Relaxed structures from a DFT study of Zr(NEtMe)4 adsorbed on TiN(111), with a full layer of NH in the places of the next N

They can include metastable forms and reference structures, such as a clean host or a free molecule. Learned potentials proposed many of the starting structures, and made any amorphous part.

The free adsorbate (C12H32N4Zr), relaxed in r2SCAN+rVV10:
49
C12H32N4Zr
Zr 0.072 -0.193 -0.174
C 0.62 3.87 0.734
C 1.384 2.55 0.807
N 1.049 1.615 -0.25
C 1.585 1.986 -1.546
H 0.81 4.393 -0.204
H -0.454 3.691 0.811
H 0.917 4.534 1.55
H 1.171 2.069 1.767
H 2.467 2.76 0.788
H 1.397 1.191 -2.278
H 1.138 2.904 -1.952
H 2.675 2.136 -1.504
C -1.497 0.673 3.58
C -1.446 -0.461 2.558
N -0.189 -0.55 1.837
C 0.912 -1.024 2.651
H -1.323 1.633 3.09
H -0.744 0.547 4.358
H -2.474 0.707 4.068
H -1.657 -1.416 3.068
H -2.251 -0.311 1.829
H 1.172 -0.332 3.463
H 1.811 -1.151 2.039
H 0.69 -2.001 3.108
C -2.015 1.977 -2.156
C -2.657 0.642 -1.832
N -1.77 -0.221 -1.088
C -2.347 -1.528 -0.84
H -1.137 1.84 -2.791
H -1.691 2.486 -1.246
H -2.716 2.626 -2.683
H -3.587 0.806 -1.262
H -2.964 0.146 -2.767
H -1.666 -2.153 -0.24
H -2.548 -2.082 -1.769
H -3.29 -1.467 -0.276
C 1.087 -4.072 -1.27
C 0.979 -2.685 -1.901
N 1.345 -1.596 -1.015
C 2.765 -1.541 -0.73
H 0.766 -4.843 -1.973
H 0.46 -4.133 -0.378
H 2.113 -4.299 -0.976
H -0.052 -2.528 -2.238
H 1.605 -2.654 -2.808
H 3.36 -1.529 -1.657
H 3.121 -2.386 -0.125
H 3.006 -0.626 -0.18

A slab (C12H51N80O19Ti76Zr), relaxed in rev-vdW-DF2 with the first 76 atoms held:
239
Lattice="13.0385 0 0 -6.5193 11.2917 0 0 0 34.0476" pbc="T T F"
O 1.715 0.198 5.007
O 6.863 0.792 5.007
O 12.009 1.387 5.007
O 4.118 1.981 5.007
O 9.264 2.576 5.007
O 1.373 3.169 5.007
O 6.519 3.764 5.007
O -1.373 4.358 5.007
O 3.774 4.953 5.007
O 8.921 5.547 5.007
O 1.029 6.142 5.007
O 6.177 6.735 5.007
O -1.715 7.329 5.007
O 3.431 7.924 5.007
O -4.46 8.518 5.007
O 0.686 9.113 5.007
O 5.833 9.707 5.007
O -2.059 10.301 5.007
O 3.088 10.895 5.007
Ti 3.431 0.397 5.958
Ti 8.578 0.99 5.958
Ti 0.686 1.585 5.958
Ti 5.833 2.179 5.958
Ti 10.979 2.773 5.958
Ti 3.088 3.368 5.958
Ti 8.234 3.962 5.958
Ti 0.344 4.556 5.958
Ti 5.49 5.15 5.958
Ti -2.401 5.745 5.958
Ti 2.745 6.339 5.958
Ti 7.892 6.934 5.958
Ti 0 7.527 5.958
Ti 5.147 8.122 5.958
Ti -2.745 8.716 5.958
Ti 2.401 9.311 5.958
Ti -5.49 9.905 5.958
Ti -0.344 10.5 5.958
Ti 4.804 11.094 5.958
N 0 0 7.18
N 5.147 0.595 7.18
N 10.293 1.189 7.18
N 2.401 1.782 7.18
N 7.549 2.377 7.18
N -0.344 2.971 7.18
N 4.804 3.566 7.18
N 9.951 4.16 7.18
N 2.059 4.755 7.18
N 7.205 5.348 7.18
N -0.686 5.943 7.18
N 4.46 6.537 7.18
N -3.431 7.132 7.18
N 1.715 7.726 7.18
N 6.863 8.321 7.18
N -1.029 8.915 7.18
N 4.118 9.508 7.18
N -3.774 10.103 7.18
N 1.373 10.697 7.18
Ti 1.715 0.198 8.401
Ti 6.863 0.792 8.401
Ti 12.009 1.387 8.401
Ti 4.118 1.981 8.401
Ti 9.264 2.576 8.401
Ti 1.373 3.169 8.401
Ti 6.519 3.764 8.401
Ti -1.373 4.358 8.401
Ti 3.774 4.953 8.401
Ti 8.921 5.547 8.401
Ti 1.029 6.142 8.401
Ti 6.177 6.735 8.401
Ti -1.715 7.329 8.401
Ti 3.431 7.924 8.401
Ti -4.46 8.518 8.401
Ti 0.686 9.113 8.401
Ti 5.833 9.707 8.401
Ti -2.059 10.301 8.401
Ti 3.088 10.895 8.401
N 3.431 0.397 9.623
N 8.578 0.99 9.622
N 0.687 1.586 9.622
N 5.833 2.179 9.623
N 10.981 2.774 9.622
N 3.088 3.368 9.623
N 8.235 3.962 9.622
N 0.344 4.557 9.622
N 5.49 5.151 9.623
N -2.401 5.745 9.622
N 2.746 6.34 9.624
N 7.893 6.933 9.623
N 0.002 7.528 9.623
N 5.148 8.122 9.623
N -2.744 8.717 9.623
N 2.402 9.31 9.624
N -5.489 9.905 9.623
N -0.343 10.499 9.623
N 4.804 11.093 9.622
Ti 0.004 0.002 10.844
Ti 5.149 0.594 10.847
Ti 10.293 1.19 10.845
Ti 7.548 2.377 10.846
Ti -0.341 2.973 10.846
Ti 4.804 3.566 10.845
Ti 9.952 4.161 10.845
Ti 2.061 4.756 10.848
Ti 7.207 5.35 10.849
Ti -0.683 5.944 10.848
Ti -3.428 7.131 10.848
Ti 6.866 8.319 10.847
Ti -1.028 8.915 10.846
Ti 4.118 9.507 10.848
Ti 2.403 1.783 10.851
Ti 4.462 6.538 10.85
Ti 1.717 7.726 10.851
Ti -3.772 10.104 10.85
Ti 1.375 10.697 10.85
N 1.715 0.199 12.069
N 6.862 0.792 12.066
N 12.012 1.389 12.062
N 4.119 1.981 12.066
N 9.264 2.575 12.063
N 1.372 3.17 12.067
N 6.519 3.762 12.064
N -1.371 4.359 12.065
N 3.775 4.952 12.066
N 8.922 5.547 12.066
N 1.031 6.141 12.068
N 6.179 6.737 12.069
N -1.714 7.33 12.066
N 3.432 7.925 12.071
N -4.461 8.517 12.067
N 0.689 9.112 12.069
N 5.836 9.706 12.061
N -2.057 10.302 12.066
N 3.086 10.893 12.066
Ti 3.431 0.397 13.301
Ti 8.578 0.99 13.298
Ti 0.687 1.586 13.303
Ti 5.833 2.179 13.299
Ti 10.983 2.775 13.292
Ti 3.091 3.372 13.294
Ti 8.239 3.958 13.295
Ti 0.346 4.557 13.299
Ti 5.492 5.148 13.293
Ti -2.4 5.742 13.293
Ti 2.746 6.341 13.301
Ti 7.891 6.934 13.306
Ti -0.001 7.528 13.299
Ti 5.153 8.119 13.302
Ti -2.744 8.715 13.295
Ti 2.408 9.311 13.314
Ti -5.489 9.909 13.299
Ti -0.346 10.498 13.296
Ti 4.8 11.097 13.28
N 5.147 0.593 14.383
N 10.296 1.188 14.366
N 2.404 1.785 14.377
N 7.551 2.376 14.382
N -0.344 2.969 14.384
N 4.805 3.566 14.382
N 9.952 4.158 14.38
N 2.061 4.754 14.383
N 7.206 5.342 14.372
N -0.687 5.942 14.381
N 4.464 6.535 14.38
N -3.429 7.13 14.376
N 1.716 7.725 14.386
N 6.862 8.324 14.385
N -1.031 8.914 14.383
N 4.126 9.512 14.378
N -3.774 10.102 14.38
N 1.372 10.698 14.383
N 6.511 11.29 14.373
H 5.149 0.591 15.407
H 10.299 1.213 15.387
H 2.426 1.81 15.399
H 7.549 2.374 15.407
H -0.35 2.984 15.408
H 4.804 3.565 15.406
H 9.96 4.157 15.404
H 2.064 4.752 15.407
H 7.19 5.306 15.394
H -0.686 5.939 15.405
H 4.47 6.517 15.404
H -3.386 7.117 15.399
H 1.703 7.719 15.41
H 6.904 8.374 15.409
H -1.026 8.914 15.407
H 4.235 9.532 15.395
H -3.748 10.083 15.403
H 1.343 10.699 15.406
H 6.431 11.289 15.393
H 8.018 6.65 16.724
H 3.15 10.74 16.742
H -5.223 11.126 16.86
H 3.611 8.201 17.007
H -3.402 8.374 17.112
H 11.51 1.126 17.244
H 1.078 1.554 17.234
H 6.345 6.91 17.208
C 1.501 0.608 17.628
C 7.381 6.92 17.592
H 2.607 0.725 17.665
H 9.889 1.738 17.667
C 3.55 10.87 17.771
C 10.648 0.979 17.915
N 7.716 8.268 18.037
C 3.928 8.5 18.028
C -3.882 8.484 18.108
N 4.518 9.831 18.073
H 7.268 4.851 18.268
H 4.649 7.734 18.377
H 2.673 10.764 18.448
H -3.659 9.501 18.47
C 7.521 5.843 18.675
H 3.041 8.424 18.691
H -3.373 7.778 18.794
Zr 6.447 9.724 18.833
N 0.956 0.217 18.916
H 10.992 1.162 18.944
H 1.102 3.021 19.062
H 8.549 5.791 19.063
H 6.848 6.054 19.52
C 1.376 1.068 20.018
H 2.487 1.135 20.032
H -0.298 2.465 20.012
C 0.802 2.488 19.977
H 1.163 3.072 20.836
N 6.148 9.24 20.814
H 4.082 9.534 20.838
H 1.073 0.581 20.959
H -4.903 8.55 20.978
C 7.234 8.672 21.599
C 4.901 9.364 21.558
H 6.969 7.671 21.997
H 11.584 0.177 22.084
H 4.676 8.406 22.076
H 7.516 9.307 22.461
C 4.896 10.502 22.584
H 3.928 10.548 23.106
H 5.679 10.37 23.344

A slab (C12H51N80O19Ti76Zr), relaxed in vdW-DF2 with the first 76 atoms held:
239
Lattice="13.3432 0 0 -6.6716 11.5556 0 0 0 34.8432" pbc="T T F"
O 1.756 0.203 5.124
O 7.023 0.811 5.124
O 12.289 1.419 5.124
O 4.214 2.027 5.124
O 9.48 2.636 5.124
O 1.405 3.243 5.124
O 6.671 3.852 5.124
O -1.405 4.46 5.124
O 3.862 5.069 5.124
O 9.13 5.676 5.124
O 1.054 6.285 5.124
O 6.321 6.893 5.124
O -1.756 7.5 5.124
O 3.511 8.109 5.124
O -4.564 8.717 5.124
O 0.702 9.326 5.124
O 5.97 9.933 5.124
O -2.107 10.542 5.124
O 3.16 11.15 5.124
Ti 3.511 0.406 6.098
Ti 8.778 1.014 6.098
Ti 0.702 1.622 6.098
Ti 5.97 2.23 6.098
Ti 11.236 2.838 6.098
Ti 3.16 3.446 6.098
Ti 8.427 4.055 6.098
Ti 0.351 4.663 6.098
Ti 5.618 5.271 6.098
Ti -2.457 5.879 6.098
Ti 2.809 6.487 6.098
Ti 8.076 7.096 6.098
Ti 0 7.703 6.098
Ti 5.267 8.312 6.098
Ti -2.809 8.92 6.098
Ti 2.458 9.529 6.098
Ti -5.618 10.136 6.098
Ti -0.352 10.745 6.098
Ti 4.916 11.353 6.098
N 0 0 7.348
N 5.268 0.609 7.348
N 10.534 1.216 7.348
N 2.458 1.824 7.348
N 7.725 2.433 7.348
N -0.352 3.041 7.348
N 4.916 3.649 7.348
N 10.183 4.257 7.348
N 2.107 4.866 7.348
N 7.373 5.473 7.348
N -0.702 6.082 7.348
N 4.564 6.69 7.348
N -3.511 7.299 7.348
N 1.756 7.906 7.348
N 7.023 8.515 7.348
N -1.054 9.123 7.348
N 4.214 9.73 7.348
N -3.862 10.339 7.348
N 1.405 10.947 7.348
Ti 1.756 0.203 8.597
Ti 7.023 0.811 8.597
Ti 12.289 1.419 8.597
Ti 4.214 2.027 8.597
Ti 9.48 2.636 8.597
Ti 1.405 3.243 8.597
Ti 6.671 3.852 8.597
Ti -1.405 4.46 8.597
Ti 3.862 5.069 8.597
Ti 9.13 5.676 8.597
Ti 1.054 6.285 8.597
Ti 6.321 6.893 8.597
Ti -1.756 7.5 8.597
Ti 3.511 8.109 8.597
Ti -4.564 8.717 8.597
Ti 0.702 9.326 8.597
Ti 5.97 9.933 8.597
Ti -2.107 10.542 8.597
Ti 3.16 11.15 8.597
N 3.512 0.406 9.847
N 8.778 1.013 9.846
N 0.703 1.623 9.846
N 5.969 2.23 9.847
N 11.237 2.839 9.846
N 3.161 3.447 9.847
N 8.428 4.055 9.847
N 0.352 4.663 9.847
N 5.619 5.271 9.847
N -2.457 5.879 9.847
N 2.809 6.488 9.848
N 8.077 7.095 9.847
N 0.001 7.704 9.848
N 5.268 8.311 9.847
N -2.808 8.92 9.847
N 2.458 9.528 9.847
N -5.617 10.137 9.847
N -0.351 10.745 9.847
N 4.916 11.352 9.846
Ti 0.003 0.002 11.097
Ti 5.269 0.608 11.101
Ti 10.533 1.218 11.098
Ti 2.459 1.824 11.103
Ti 7.724 2.433 11.1
Ti -0.35 3.042 11.1
Ti 4.917 3.649 11.099
Ti 10.184 4.257 11.099
Ti 2.108 4.866 11.101
Ti 7.376 5.474 11.102
Ti -0.7 6.082 11.102
Ti 4.566 6.689 11.103
Ti -3.509 7.298 11.101
Ti 1.756 7.906 11.104
Ti 7.026 8.514 11.099
Ti -1.052 9.123 11.099
Ti 4.213 9.729 11.1
Ti -3.86 10.341 11.103
Ti 1.407 10.947 11.103
N 1.756 0.204 12.347
N 7.023 0.811 12.346
N 12.291 1.421 12.341
N 4.215 2.027 12.346
N 9.48 2.636 12.344
N 1.405 3.245 12.346
N 6.672 3.851 12.345
N -1.403 4.46 12.345
N 3.863 5.068 12.346
N 9.131 5.676 12.345
N 1.055 6.285 12.348
N 6.323 6.893 12.347
N -1.754 7.502 12.345
N 3.512 8.11 12.349
N -4.564 8.717 12.345
N 0.704 9.325 12.348
N 5.972 9.933 12.339
N -2.106 10.542 12.346
N 3.159 11.149 12.345
Ti 3.511 0.407 13.617
Ti 8.778 1.013 13.614
Ti 0.703 1.623 13.617
Ti 5.97 2.229 13.615
Ti 11.24 2.84 13.61
Ti 3.163 3.45 13.611
Ti 8.431 4.052 13.613
Ti 0.354 4.664 13.616
Ti 5.62 5.269 13.612
Ti -2.457 5.877 13.61
Ti 2.81 6.489 13.617
Ti 8.075 7.097 13.619
Ti 0 7.704 13.616
Ti 5.272 8.309 13.615
Ti -2.808 8.92 13.612
Ti 2.463 9.528 13.626
Ti -5.617 10.14 13.612
Ti -0.353 10.743 13.613
Ti 4.913 11.355 13.597
N 5.267 0.608 14.697
N 10.536 1.216 14.683
N 2.459 1.826 14.693
N 7.727 2.432 14.696
N -0.351 3.039 14.698
N 4.918 3.649 14.696
N 10.184 4.256 14.694
N 2.109 4.865 14.697
N 7.375 5.469 14.689
N -0.702 6.081 14.695
N 4.568 6.689 14.695
N -3.509 7.297 14.69
N 1.757 7.907 14.7
N 7.023 8.519 14.695
N -1.054 9.122 14.697
N 4.222 9.732 14.689
N -3.863 10.339 14.694
N 1.405 10.948 14.696
N 6.664 11.554 14.685
H 5.269 0.606 15.716
H 10.542 1.23 15.7
H 2.475 1.845 15.711
H 7.727 2.432 15.716
H -0.353 3.044 15.718
H 4.917 3.648 15.716
H 10.19 4.254 15.714
H 2.111 4.862 15.717
H 7.369 5.451 15.708
H -0.704 6.078 15.715
H 4.573 6.68 15.715
H -3.479 7.288 15.708
H 1.75 7.903 15.72
H 7.044 8.56 15.714
H -1.053 9.123 15.717
H 4.297 9.742 15.704
H -3.852 10.33 15.713
H 1.389 10.95 15.715
H 6.614 11.553 15.701
H 8.196 6.903 17.134
H 3.188 10.811 17.183
H -5.402 11.518 17.272
H 3.726 8.303 17.426
H -3.552 8.67 17.452
H 11.6 1.035 17.71
H 0.89 1.637 17.679
H 6.55 7.105 17.696
C 1.385 0.728 18.049
C 7.596 7.151 18.021
H 2.465 0.944 18.127
H 9.948 1.547 18.097
C 3.564 10.956 18.208
C 10.741 0.841 18.361
C 4.025 8.58 18.448
N 7.905 8.529 18.454
C -3.984 8.796 18.458
N 4.586 9.944 18.524
H 7.594 5.078 18.706
H 4.761 7.836 18.782
H -3.785 9.822 18.778
H 2.695 10.809 18.872
C 7.829 6.071 19.103
H -3.434 8.13 19.138
H 3.144 8.471 19.098
N 0.841 0.249 19.331
Zr 6.555 9.941 19.283
H 11.048 1.043 19.39
H 8.868 6.058 19.44
H 0.674 3.069 19.566
H 7.192 6.254 19.973
C 1.171 1.127 20.469
H 2.259 1.309 20.486
H -0.64 2.349 20.507
C 0.442 2.49 20.464
H 0.747 3.083 21.331
N 6.299 9.461 21.306
H 0.92 0.595 21.39
H 4.211 9.639 21.367
H -5.023 8.852 21.485
C 7.423 8.938 22.104
C 5.042 9.554 22.074
H 11.744 0.14 22.495
H 7.199 7.938 22.506
H 4.886 8.623 22.642
H 7.673 9.589 22.953
C 4.986 10.755 23.047
H 4.037 10.761 23.59
H 5.791 10.716 23.783
